Relaxed structures from a DFT study of these cases:
- H2 adsorbed on a full inhibitor layer of methanesulfonic acid (bound by MeSO3H → CH3SO3* + ½ H2; 5.4 per nm²) on bare Cu(111)
- the reaction CH3O3S* + H2 → MeSO3H + H* at a full inhibitor layer of methanesulfonic acid (bound by MeSO3H → CH3SO3* + ½ H2; 5.4 per nm²) on bare Cu(111)

They can include metastable forms and reference structures, such as a clean host or a free molecule. Learned potentials proposed many of the starting structures, and made any amorphous part.

A slab (C8Cu108H24O24S8), relaxed in r2SCAN+rVV10 with the first 54 atoms held:
172
Lattice="13.0813 0 0 -6.5407 11.3288 0 0 0 27.5" pbc="T T F"
Cu 2.907 0 6
Cu 7.267 0 6
Cu 11.628 0 6
Cu 0.727 1.259 6
Cu 5.087 1.259 6
Cu 9.448 1.259 6
Cu -1.454 2.518 6
Cu 2.907 2.518 6
Cu 7.267 2.518 6
Cu 0.727 3.776 6
Cu 5.087 3.776 6
Cu 9.448 3.776 6
Cu -1.454 5.035 6
Cu 2.907 5.035 6
Cu 7.267 5.035 6
Cu -3.634 6.294 6
Cu 0.727 6.294 6
Cu 5.087 6.294 6
Cu -1.454 7.553 6
Cu 2.907 7.553 6
Cu 7.267 7.553 6
Cu -3.634 8.811 6
Cu 0.727 8.811 6
Cu 5.087 8.811 6
Cu -5.814 10.07 6
Cu -1.453 10.07 6
Cu 2.907 10.07 6
Cu 1.454 0 8.055
Cu 5.814 0 8.055
Cu 10.174 0 8.055
Cu -0.727 1.259 8.055
Cu 3.634 1.259 8.055
Cu 7.994 1.259 8.055
Cu 1.454 2.518 8.055
Cu 5.814 2.518 8.055
Cu 10.174 2.518 8.055
Cu -0.727 3.776 8.055
Cu 3.634 3.776 8.055
Cu 7.994 3.776 8.055
Cu -2.907 5.035 8.055
Cu 1.454 5.035 8.055
Cu 5.814 5.035 8.055
Cu -0.727 6.294 8.055
Cu 3.634 6.294 8.055
Cu 7.994 6.294 8.055
Cu -2.907 7.553 8.055
Cu 1.454 7.553 8.055
Cu 5.814 7.553 8.055
Cu -5.087 8.811 8.055
Cu -0.727 8.811 8.055
Cu 3.634 8.811 8.055
Cu -2.907 10.07 8.055
Cu 1.454 10.07 8.055
Cu 5.814 10.07 8.055
Cu 10.881 1.236 10.125
Cu 2.159 1.253 10.095
Cu 6.529 1.253 10.129
Cu -0.014 2.503 10.134
Cu 4.353 2.512 10.107
Cu 8.706 2.494 10.104
Cu 10.881 3.744 10.107
Cu 2.169 3.767 10.101
Cu 6.536 3.765 10.133
Cu -0.007 4.999 10.093
Cu 4.35 5.017 10.129
Cu 8.717 5.02 10.137
Cu -2.195 6.269 10.105
Cu 2.186 6.266 10.101
Cu 6.534 6.285 10.137
Cu -0.008 7.531 10.057
Cu 4.339 7.528 10.094
Cu 8.704 7.51 10.136
Cu -2.194 8.792 10.083
Cu 2.187 8.796 10.087
Cu 6.552 8.789 10.113
Cu -4.374 10.055 10.069
Cu -0.014 10.067 10.094
Cu 4.335 10.061 10.097
Cu -2.179 11.318 10.085
Cu 2.169 11.309 10.146
Cu 6.526 11.312 10.12
Cu 0.712 8.794 12.036
Cu 0.76 1.242 12.147
Cu 5.029 1.273 12.133
Cu 2.887 2.499 12.112
Cu 11.61 2.486 12.138
Cu 5.066 3.75 12.147
Cu 9.444 3.762 12.139
Cu -1.445 4.966 12.082
Cu 7.299 5.037 12.145
Cu 0.713 6.279 12.055
Cu 5.051 6.321 12.122
Cu 2.882 7.515 12.132
Cu -1.438 7.561 12.067
Cu -3.643 8.799 12.071
Cu 5.083 8.786 12.055
Cu -1.503 10.026 12.102
Cu 7.269 10.056 12.129
Cu -3.639 11.324 12.054
Cu 0.696 11.293 12.146
Cu 5.057 11.252 12.121
Cu 9.428 1.223 12.17
Cu 7.243 2.497 12.16
Cu 0.727 3.761 12.177
Cu 2.888 5.009 12.177
Cu -3.609 6.288 12.224
Cu 7.269 7.554 12.231
Cu 2.884 10.024 12.182
O 8.654 2.452 13.763
O 2.043 3.93 13.859
O -0.978 7.447 14.037
O 2.187 7.435 14.01
O -4.819 10.012 13.965
O -1.136 5.013 14.074
O 5.082 6.309 14.139
O 2.746 9.793 14.142
O 5.175 11.214 14.131
O 0.442 11.29 14.147
O 4.85 1.145 14.184
O 0.667 1.238 14.195
O 11.575 2.315 14.159
O 5.055 3.882 14.197
O 7.186 5.048 14.168
O -1.659 10.05 14.15
O 7.5 7.744 14.278
O -3.128 6.362 14.418
S 12.335 1.133 14.612
S 5.778 5.096 14.61
S -1.673 6.277 14.608
S -0.954 11.267 14.604
S 2.309 8.617 14.93
S 7.799 9.007 14.975
S 8.563 2.288 15.304
S 1.987 4.008 15.401
H -2.984 8.685 15.411
H 2.409 1.696 15.549
H 4.565 8.211 15.461
H 10.491 3.595 15.586
H 8.989 4.578 15.6
O 9.229 1.084 15.723
O 7.193 2.462 15.734
H 3.91 2.663 15.66
O 1.121 8.812 15.719
O 6.737 9.461 15.835
C 9.466 3.663 15.941
O 0.63 3.867 15.872
O 2.699 5.175 15.867
C 2.873 2.586 15.97
C 3.643 8.297 16.03
C -3.88 8.757 16.019
C -1.271 6.307 16.317
C 12.294 1.1 16.359
C 5.798 5.184 16.358
H -0.189 6.206 16.375
C -0.923 11.215 16.353
H 11.243 1.032 16.635
H 6.307 6.113 16.614
H 3.411 7.374 16.557
H -4.055 7.849 16.593
H -0.39 10.303 16.62
H 12.842 0.21 16.662
H 6.157 0.773 16.68
H -0.321 2.024 16.698
H 6.336 4.308 16.714
H 4.758 5.197 16.681
H -1.594 7.263 16.721
H 3.692 9.152 16.701
H -3.835 9.623 16.677
H -1.953 11.215 16.702
H -1.758 5.468 16.808
H 9.415 3.566 17.026
H 2.774 2.604 17.055

A slab (C8Cu108H26O24S8), relaxed in r2SCAN+rVV10 with the first 54 atoms held:
174
Lattice="13.0813 0 0 -6.5407 11.3288 0 0 0 27.5" pbc="T T F"
Cu 2.907 0 6
Cu 7.267 0 6
Cu 11.628 0 6
Cu 0.727 1.259 6
Cu 5.087 1.259 6
Cu 9.448 1.259 6
Cu -1.454 2.518 6
Cu 2.907 2.518 6
Cu 7.267 2.518 6
Cu 0.727 3.776 6
Cu 5.087 3.776 6
Cu 9.448 3.776 6
Cu -1.454 5.035 6
Cu 2.907 5.035 6
Cu 7.267 5.035 6
Cu -3.634 6.294 6
Cu 0.727 6.294 6
Cu 5.087 6.294 6
Cu -1.454 7.553 6
Cu 2.907 7.553 6
Cu 7.267 7.553 6
Cu -3.634 8.811 6
Cu 0.727 8.811 6
Cu 5.087 8.811 6
Cu -5.814 10.07 6
Cu -1.453 10.07 6
Cu 2.907 10.07 6
Cu 1.454 0 8.055
Cu 5.814 0 8.055
Cu 10.174 0 8.055
Cu -0.727 1.259 8.055
Cu 3.634 1.259 8.055
Cu 7.994 1.259 8.055
Cu 1.454 2.518 8.055
Cu 5.814 2.518 8.055
Cu 10.174 2.518 8.055
Cu -0.727 3.776 8.055
Cu 3.634 3.776 8.055
Cu 7.994 3.776 8.055
Cu -2.907 5.035 8.055
Cu 1.454 5.035 8.055
Cu 5.814 5.035 8.055
Cu -0.727 6.294 8.055
Cu 3.634 6.294 8.055
Cu 7.994 6.294 8.055
Cu -2.907 7.553 8.055
Cu 1.454 7.553 8.055
Cu 5.814 7.553 8.055
Cu -5.087 8.811 8.055
Cu -0.727 8.811 8.055
Cu 3.634 8.811 8.055
Cu -2.907 10.07 8.055
Cu 1.454 10.07 8.055
Cu 5.814 10.07 8.055
Cu 10.879 1.237 10.119
Cu 2.158 1.251 10.092
Cu 6.53 1.253 10.128
Cu -0.016 2.502 10.133
Cu 4.352 2.511 10.104
Cu 8.704 2.493 10.103
Cu 10.879 3.744 10.104
Cu 2.166 3.765 10.099
Cu 6.534 3.765 10.133
Cu -0.007 4.999 10.092
Cu 4.347 5.015 10.124
Cu 8.715 5.019 10.137
Cu -2.195 6.268 10.104
Cu 2.187 6.265 10.099
Cu 6.532 6.286 10.136
Cu -0.006 7.528 10.056
Cu 4.343 7.537 10.111
Cu 8.704 7.508 10.121
Cu -2.188 8.791 10.074
Cu 2.187 8.796 10.092
Cu 6.541 8.791 10.131
Cu -4.377 10.052 10.066
Cu -0.013 10.068 10.093
Cu 4.337 10.051 10.118
Cu -2.179 11.317 10.081
Cu 2.17 11.307 10.149
Cu 6.526 11.307 10.122
Cu -3.634 8.79 12.048
Cu 0.703 8.792 12.035
Cu 0.762 1.247 12.144
Cu 5.028 1.271 12.125
Cu 2.887 2.495 12.105
Cu 11.607 2.493 12.136
Cu 5.064 3.743 12.147
Cu 9.441 3.758 12.138
Cu -1.444 4.964 12.08
Cu 7.298 5.028 12.147
Cu 0.707 6.275 12.055
Cu 5.05 6.292 12.113
Cu 2.859 7.506 12.133
Cu -1.44 7.559 12.062
Cu 5.083 8.785 12.106
Cu -1.506 10.024 12.099
Cu -5.782 10.067 12.138
Cu -3.637 11.318 12.051
Cu 0.689 11.294 12.148
Cu 5.057 11.279 12.111
Cu 9.425 1.224 12.169
Cu 7.242 2.495 12.162
Cu 0.728 3.76 12.178
Cu 2.886 5.004 12.175
Cu -3.604 6.278 12.222
Cu 7.302 7.54 12.211
Cu 2.857 10.032 12.2
O 8.652 2.455 13.771
H 5.223 8.414 13.825
O 2.04 3.942 13.868
H 4.984 9.154 13.856
O 2.158 7.419 14.022
O -1.013 7.453 14.033
O -4.934 10.056 14.041
O -1.135 5.019 14.073
O 5.072 6.29 14.147
O -1.675 10.059 14.146
O 5.179 11.256 14.128
O 4.83 1.153 14.171
O 0.665 1.289 14.189
O 11.566 2.349 14.172
O 5.053 3.868 14.204
O 7.181 5.039 14.174
O 2.741 9.765 14.192
O 0.424 11.304 14.151
O 7.529 7.731 14.261
O -3.146 6.341 14.413
S 12.338 1.176 14.616
S 5.776 5.079 14.619
S -1.691 6.275 14.604
S -0.974 11.277 14.6
S 2.214 8.601 14.945
S 7.767 8.983 15.005
S 8.56 2.287 15.31
S 1.983 4.012 15.408
H -3.001 8.718 15.395
H 2.4 1.697 15.557
H 10.482 3.604 15.605
H 8.975 4.579 15.618
O 0.97 8.822 15.634
O 9.231 1.085 15.727
O 7.189 2.455 15.741
H 3.902 2.662 15.668
H 4.383 8.043 15.724
O 0.626 3.876 15.881
O 2.7 5.174 15.883
O 6.689 9.333 15.899
C 2.865 2.587 15.977
C 9.454 3.664 15.956
C -3.888 8.76 16.02
C 3.419 8.246 16.182
C -1.294 6.312 16.314
C 12.309 1.108 16.361
C 5.795 5.175 16.366
H -0.217 6.171 16.379
C -0.963 11.237 16.35
H 12.847 0.203 16.64
H 11.258 1.042 16.642
H 6.313 6.1 16.618
H -4.031 7.842 16.586
H -0.443 10.323 16.631
H 6.119 0.793 16.677
H -0.295 2.018 16.72
H 6.325 4.296 16.727
H 4.755 5.201 16.688
H -1.585 7.284 16.705
H 3.059 7.376 16.727
H -3.852 9.619 16.688
H -1.998 11.247 16.685
H -1.813 5.497 16.813
H 3.474 9.131 16.813
H 9.399 3.561 17.04
H 2.767 2.607 17.063

A slab (C8Cu108H26O24S8), relaxed in r2SCAN+rVV10 with the first 54 atoms held:
174
Lattice="13.0813 0 0 -6.5407 11.3288 0 0 0 27.5" pbc="T T F"
Cu 2.907 0 6
Cu 7.267 0 6
Cu 11.628 0 6
Cu 0.727 1.259 6
Cu 5.087 1.259 6
Cu 9.448 1.259 6
Cu -1.454 2.518 6
Cu 2.907 2.518 6
Cu 7.267 2.518 6
Cu 0.727 3.776 6
Cu 5.087 3.776 6
Cu 9.448 3.776 6
Cu -1.454 5.035 6
Cu 2.907 5.035 6
Cu 7.267 5.035 6
Cu -3.634 6.294 6
Cu 0.727 6.294 6
Cu 5.087 6.294 6
Cu -1.454 7.553 6
Cu 2.907 7.553 6
Cu 7.267 7.553 6
Cu -3.634 8.811 6
Cu 0.727 8.811 6
Cu 5.087 8.811 6
Cu -5.814 10.07 6
Cu -1.453 10.07 6
Cu 2.907 10.07 6
Cu 1.454 0 8.055
Cu 5.814 0 8.055
Cu 10.174 0 8.055
Cu -0.727 1.259 8.055
Cu 3.634 1.259 8.055
Cu 7.994 1.259 8.055
Cu 1.454 2.518 8.055
Cu 5.814 2.518 8.055
Cu 10.174 2.518 8.055
Cu -0.727 3.776 8.055
Cu 3.634 3.776 8.055
Cu 7.994 3.776 8.055
Cu -2.907 5.035 8.055
Cu 1.454 5.035 8.055
Cu 5.814 5.035 8.055
Cu -0.727 6.294 8.055
Cu 3.634 6.294 8.055
Cu 7.994 6.294 8.055
Cu -2.907 7.553 8.055
Cu 1.454 7.553 8.055
Cu 5.814 7.553 8.055
Cu -5.087 8.811 8.055
Cu -0.727 8.811 8.055
Cu 3.634 8.811 8.055
Cu -2.907 10.07 8.055
Cu 1.454 10.07 8.055
Cu 5.814 10.07 8.055
Cu 10.888 1.231 10.131
Cu 2.168 1.266 10.095
Cu 6.53 1.251 10.119
Cu -0.012 2.502 10.128
Cu 4.348 2.521 10.117
Cu 8.708 2.481 10.104
Cu 10.885 3.733 10.113
Cu 2.167 3.775 10.104
Cu 6.528 3.757 10.129
Cu -0.013 5.003 10.117
Cu 4.348 5.027 10.135
Cu 8.71 4.992 10.092
Cu -2.178 6.261 10.076
Cu 2.17 6.278 10.14
Cu 6.539 6.28 10.131
Cu -0.016 7.52 10.089
Cu 4.337 7.526 10.097
Cu 8.705 7.536 10.095
Cu -2.191 8.795 10.092
Cu 2.179 8.792 10.115
Cu 6.548 8.784 10.112
Cu -4.37 10.067 10.065
Cu -0.011 10.063 10.089
Cu 4.335 10.054 10.098
Cu -2.175 11.323 10.082
Cu 2.175 11.302 10.145
Cu 6.53 11.313 10.111
Cu 2.908 0.013 12.048
Cu 9.432 6.266 12.05
Cu 0.683 8.782 12.043
Cu 0.771 1.227 12.131
Cu 5.042 1.286 12.129
Cu 2.895 2.508 12.141
Cu 9.437 3.744 12.138
Cu -1.509 4.96 12.112
Cu 7.317 5.016 12.127
Cu 0.698 6.254 12.12
Cu 5.082 6.32 12.135
Cu -1.538 7.532 12.091
Cu -3.66 8.809 12.077
Cu 5.105 8.782 12.06
Cu -1.514 10.049 12.097
Cu 7.265 10.045 12.119
Cu 5.078 11.249 12.125
Cu 0.713 11.316 12.12
Cu 9.45 1.224 12.177
Cu 7.258 2.493 12.159
Cu 11.632 2.476 12.16
Cu 0.715 3.749 12.163
Cu 5.087 3.765 12.159
Cu 2.904 5.018 12.178
Cu 2.906 7.522 12.171
Cu 7.286 7.535 12.228
Cu 2.908 10.035 12.19
H 0.492 8.381 13.703
H 0.498 9.161 13.71
O 8.76 2.452 13.796
O 2.194 3.788 13.803
O -4.476 9.875 13.858
O 7.06 0.002 14.138
O 0.473 6.23 14.146
O 2.832 7.532 14.143
O 5.258 11.172 14.137
O 0.778 1.139 14.187
O 4.941 1.21 14.197
O 11.705 2.276 14.19
O 5.107 3.955 14.203
O -1.629 4.994 14.177
O 7.305 4.984 14.165
O 5.302 6.383 14.153
O -1.655 7.415 14.152
O 2.867 9.944 14.169
O -1.59 10.116 14.169
O 7.949 7.603 14.322
S 5.667 0 14.611
S 12.446 1.076 14.619
S 5.905 5.12 14.615
S -0.923 6.211 14.602
S -4.937 8.928 14.933
S 2.721 8.731 15.01
S 8.653 2.316 15.334
S 2.097 3.909 15.345
H 5.018 8.674 15.493
H 2.556 1.606 15.553
H 9.126 4.613 15.569
H -2.691 8.552 15.565
O 7.273 2.486 15.741
H 4.026 2.617 15.727
H 10.588 3.59 15.736
O 7.023 9.433 15.682
O 9.316 1.124 15.792
O 0.718 3.746 15.755
O 2.774 5.091 15.813
O 1.539 8.741 15.847
C 2.976 2.514 15.981
C 9.538 3.698 15.989
C 4.106 8.688 16.081
C -3.61 8.797 16.087
C 12.416 1.02 16.367
C 5.911 5.2 16.364
C -0.874 6.28 16.352
C -0.796 11.262 16.36
H 11.364 0.985 16.648
H 6.461 6.102 16.633
H -0.309 7.178 16.602
H -3.542 9.759 16.591
H -0.253 10.349 16.604
H 12.942 0.111 16.655
H 6.297 0.814 16.68
H -0.172 1.923 16.719
H 6.397 4.297 16.726
H 4.867 5.262 16.668
H -0.351 5.386 16.683
H -1.898 6.32 16.719
H 4.006 7.787 16.684
H 4.064 9.584 16.698
H -1.812 11.256 16.747
H -3.899 8.025 16.799
H 2.819 2.55 17.06
H 9.379 3.651 17.067

A slab (C8Cu108H24O24S8), relaxed in r2SCAN+rVV10 with the first 54 atoms held:
172
Lattice="13.0813 0 0 -6.5407 11.3288 0 0 0 27.5" pbc="T T F"
Cu 2.907 0 6
Cu 7.267 0 6
Cu 11.628 0 6
Cu 0.727 1.259 6
Cu 5.087 1.259 6
Cu 9.448 1.259 6
Cu -1.454 2.518 6
Cu 2.907 2.518 6
Cu 7.267 2.518 6
Cu 0.727 3.776 6
Cu 5.087 3.776 6
Cu 9.448 3.776 6
Cu -1.454 5.035 6
Cu 2.907 5.035 6
Cu 7.267 5.035 6
Cu -3.634 6.294 6
Cu 0.727 6.294 6
Cu 5.087 6.294 6
Cu -1.454 7.553 6
Cu 2.907 7.553 6
Cu 7.267 7.553 6
Cu -3.634 8.811 6
Cu 0.727 8.811 6
Cu 5.087 8.811 6
Cu -5.814 10.07 6
Cu -1.453 10.07 6
Cu 2.907 10.07 6
Cu 1.454 0 8.055
Cu 5.814 0 8.055
Cu 10.174 0 8.055
Cu -0.727 1.259 8.055
Cu 3.634 1.259 8.055
Cu 7.994 1.259 8.055
Cu 1.454 2.518 8.055
Cu 5.814 2.518 8.055
Cu 10.174 2.518 8.055
Cu -0.727 3.776 8.055
Cu 3.634 3.776 8.055
Cu 7.994 3.776 8.055
Cu -2.907 5.035 8.055
Cu 1.454 5.035 8.055
Cu 5.814 5.035 8.055
Cu -0.727 6.294 8.055
Cu 3.634 6.294 8.055
Cu 7.994 6.294 8.055
Cu -2.907 7.553 8.055
Cu 1.454 7.553 8.055
Cu 5.814 7.553 8.055
Cu -5.087 8.811 8.055
Cu -0.727 8.811 8.055
Cu 3.634 8.811 8.055
Cu -2.907 10.07 8.055
Cu 1.454 10.07 8.055
Cu 5.814 10.07 8.055
Cu 10.881 1.235 10.124
Cu 2.159 1.252 10.095
Cu 6.529 1.252 10.13
Cu -0.014 2.503 10.133
Cu 4.352 2.511 10.107
Cu 8.705 2.494 10.104
Cu 10.88 3.743 10.107
Cu 2.168 3.766 10.101
Cu 6.535 3.765 10.133
Cu -0.008 4.999 10.094
Cu 4.349 5.016 10.129
Cu 8.717 5.019 10.138
Cu -2.195 6.268 10.106
Cu 2.186 6.265 10.1
Cu 6.533 6.285 10.137
Cu -0.008 7.53 10.058
Cu 4.339 7.529 10.094
Cu 8.703 7.507 10.133
Cu -2.192 8.79 10.08
Cu 2.185 8.796 10.087
Cu 6.552 8.79 10.115
Cu -4.375 10.054 10.07
Cu -0.015 10.066 10.095
Cu 4.334 10.06 10.098
Cu -2.179 11.317 10.085
Cu 2.167 11.309 10.147
Cu 6.527 11.31 10.121
Cu 0.712 8.792 12.038
Cu 0.761 1.243 12.146
Cu 5.028 1.271 12.133
Cu 2.887 2.497 12.111
Cu 11.609 2.484 12.137
Cu 5.066 3.749 12.147
Cu 9.442 3.76 12.141
Cu -1.445 4.964 12.084
Cu 7.297 5.036 12.145
Cu 0.713 6.28 12.055
Cu 5.05 6.321 12.121
Cu 2.882 7.515 12.13
Cu -1.437 7.559 12.067
Cu -3.641 8.795 12.064
Cu 5.083 8.786 12.056
Cu -1.505 10.024 12.103
Cu -5.807 10.057 12.137
Cu -3.64 11.319 12.055
Cu 0.695 11.291 12.147
Cu 5.06 11.251 12.121
Cu 9.428 1.221 12.169
Cu 7.242 2.496 12.161
Cu 0.726 3.761 12.177
Cu 2.888 5.008 12.177
Cu -3.611 6.286 12.225
Cu 7.27 7.556 12.23
Cu 2.886 10.025 12.183
O 8.649 2.453 13.763
O 2.042 3.934 13.858
O -0.99 7.44 14.04
O 2.173 7.439 14.005
O -4.872 10.037 13.998
O -1.156 5.006 14.079
O 5.076 6.309 14.137
O 2.751 9.793 14.143
O 5.19 11.211 14.13
O 0.437 11.292 14.147
O 4.844 1.145 14.183
O 0.665 1.263 14.191
O 11.559 2.31 14.158
O 5.053 3.883 14.197
O 7.183 5.05 14.168
O -1.664 10.05 14.152
O 7.488 7.748 14.27
O -3.146 6.36 14.403
S 12.336 1.139 14.61
S 5.775 5.097 14.61
S -1.693 6.273 14.606
S -0.959 11.268 14.604
S 2.298 8.619 14.927
S 7.771 9.005 14.988
S 8.558 2.287 15.304
S 1.986 4.013 15.399
H -3.005 8.697 15.399
H 4.545 8.189 15.474
H 2.401 1.7 15.553
H 10.487 3.594 15.59
H 8.984 4.577 15.602
O 9.224 1.083 15.721
O 7.188 2.461 15.734
H 3.905 2.664 15.659
O 1.105 8.823 15.707
C 9.46 3.661 15.943
O 0.628 3.877 15.87
O 2.7 5.179 15.866
O 6.708 9.421 15.866
C 2.868 2.59 15.971
C 3.621 8.288 16.036
C -3.896 8.754 16.017
C -1.307 6.307 16.319
C 12.297 1.102 16.357
C 5.795 5.189 16.357
H -0.233 6.143 16.39
C -0.929 11.218 16.353
H 11.247 1.03 16.634
H 6.306 6.117 16.611
H 3.374 7.371 16.566
H -4.058 7.838 16.582
H -0.391 10.309 16.621
H 12.846 0.211 16.657
H 6.144 0.779 16.68
H -0.319 2.025 16.698
H 6.332 4.312 16.714
H 4.756 5.204 16.681
H -1.579 7.287 16.704
H 3.676 9.146 16.704
H -3.851 9.612 16.685
H -1.96 11.21 16.702
H -1.847 5.506 16.818
H 9.407 3.564 17.028
H 2.771 2.611 17.056

A slab (C7Cu108H22O21S7), relaxed in r2SCAN+rVV10 with the first 54 atoms held:
165
Lattice="13.0813 0 0 -6.5407 11.3288 0 0 0 27.5" pbc="T T F"
Cu 2.907 0 6
Cu 7.267 0 6
Cu 11.628 0 6
Cu 0.727 1.259 6
Cu 5.087 1.259 6
Cu 9.448 1.259 6
Cu -1.454 2.518 6
Cu 2.907 2.518 6
Cu 7.267 2.518 6
Cu 0.727 3.776 6
Cu 5.087 3.776 6
Cu 9.448 3.776 6
Cu -1.454 5.035 6
Cu 2.907 5.035 6
Cu 7.267 5.035 6
Cu -3.634 6.294 6
Cu 0.727 6.294 6
Cu 5.087 6.294 6
Cu -1.454 7.553 6
Cu 2.907 7.553 6
Cu 7.267 7.553 6
Cu -3.634 8.811 6
Cu 0.727 8.811 6
Cu 5.087 8.811 6
Cu -5.814 10.07 6
Cu -1.453 10.07 6
Cu 2.907 10.07 6
Cu 1.454 0 8.055
Cu 5.814 0 8.055
Cu 10.174 0 8.055
Cu -0.727 1.259 8.055
Cu 3.634 1.259 8.055
Cu 7.994 1.259 8.055
Cu 1.454 2.518 8.055
Cu 5.814 2.518 8.055
Cu 10.174 2.518 8.055
Cu -0.727 3.776 8.055
Cu 3.634 3.776 8.055
Cu 7.994 3.776 8.055
Cu -2.907 5.035 8.055
Cu 1.454 5.035 8.055
Cu 5.814 5.035 8.055
Cu -0.727 6.294 8.055
Cu 3.634 6.294 8.055
Cu 7.994 6.294 8.055
Cu -2.907 7.553 8.055
Cu 1.454 7.553 8.055
Cu 5.814 7.553 8.055
Cu -5.087 8.811 8.055
Cu -0.727 8.811 8.055
Cu 3.634 8.811 8.055
Cu -2.907 10.07 8.055
Cu 1.454 10.07 8.055
Cu 5.814 10.07 8.055
Cu 10.894 1.245 10.135
Cu 2.172 1.252 10.094
Cu 6.533 1.258 10.134
Cu 0.002 2.497 10.133
Cu 4.357 2.505 10.125
Cu 8.721 2.517 10.128
Cu 10.891 3.74 10.101
Cu 2.173 3.761 10.097
Cu 6.533 3.761 10.132
Cu -0.016 4.998 10.115
Cu 4.348 5.012 10.126
Cu 8.706 5.009 10.102
Cu -2.19 6.28 10.052
Cu 2.183 6.268 10.102
Cu 6.525 6.277 10.101
Cu 0.003 7.534 10.064
Cu 4.33 7.531 10.089
Cu 8.715 7.516 10.109
Cu -2.195 8.804 10.099
Cu 2.18 8.808 10.094
Cu 6.524 8.802 10.075
Cu -4.376 10.033 10.1
Cu -0.007 10.072 10.108
Cu 4.332 10.08 10.101
Cu -2.163 11.311 10.097
Cu 2.169 11.323 10.139
Cu 6.533 11.306 10.135
Cu 5.045 8.801 12.037
Cu -3.634 11.277 12.048
Cu -1.43 2.515 12.137
Cu 2.886 2.486 12.123
Cu -1.452 5.045 12.144
Cu 7.289 5.062 12.121
Cu -3.602 6.286 12.14
Cu 0.681 6.279 12.091
Cu 5.037 6.334 12.11
Cu -1.425 7.512 12.057
Cu 2.862 7.527 12.125
Cu 7.229 7.549 12.087
Cu -3.609 8.761 12.132
Cu 0.691 8.774 12.068
Cu 0.71 11.308 12.144
Cu 0.786 1.203 12.152
Cu 5.027 1.256 12.159
Cu 9.451 1.252 12.161
Cu 7.256 2.517 12.158
Cu 0.702 3.788 12.175
Cu 5.08 3.754 12.16
Cu 9.479 3.803 12.202
Cu 2.888 5.027 12.15
Cu -1.477 9.992 12.159
Cu 7.271 10.024 12.156
Cu 2.878 10.051 12.173
Cu 5.066 11.27 12.156
H -2.857 5.076 13.093
O 8.709 2.524 13.744
O 2.163 3.879 13.751
O 2.213 7.513 14.007
O 7.132 8.881 13.976
O 7.069 0.099 14.144
O 5.11 6.403 14.137
O -3.691 7.993 14.081
O 2.82 9.859 14.138
O 0.749 1.145 14.227
O 4.832 1.072 14.221
O -1.356 2.378 14.156
O 5.143 3.962 14.19
O 7.232 5.22 14.158
O -1.442 9.983 14.231
O 5.182 11.263 14.218
S 12.407 1.163 14.642
S 5.824 5.2 14.615
S -0.846 11.272 14.642
H -3.965 10.709 14.843
S -4.824 8.505 14.894
S 2.342 8.694 14.921
S 8.68 2.485 15.297
S 1.999 4.09 15.284
H 10.599 3.863 15.43
H 9.069 4.811 15.429
H 4.58 8.239 15.49
H 2.354 1.784 15.636
O 0.6 4.017 15.621
C -4.247 10.004 15.623
H 3.872 2.728 15.686
O 2.723 5.258 15.709
O 1.145 8.917 15.683
O 9.38 1.32 15.772
O 7.318 2.645 15.755
C 9.579 3.925 15.8
C 2.828 2.695 15.991
O 7.849 7.635 15.961
C 3.653 8.353 16.048
H -3.387 9.729 16.229
H -5.049 10.403 16.238
C 12.369 1.228 16.393
C 5.812 5.253 16.362
C -0.758 11.298 16.39
H 6.33 6.166 16.649
H 3.395 7.438 16.574
H 6.311 0.885 16.651
H 11.317 1.234 16.672
H -0.206 2.148 16.682
H 6.334 4.363 16.703
H 4.763 5.26 16.655
H 3.699 9.208 16.721
H -0.201 10.411 16.686
H 12.871 0.343 16.776
H -1.774 11.297 16.78
H 9.566 3.909 16.89
H 2.724 2.805 17.07
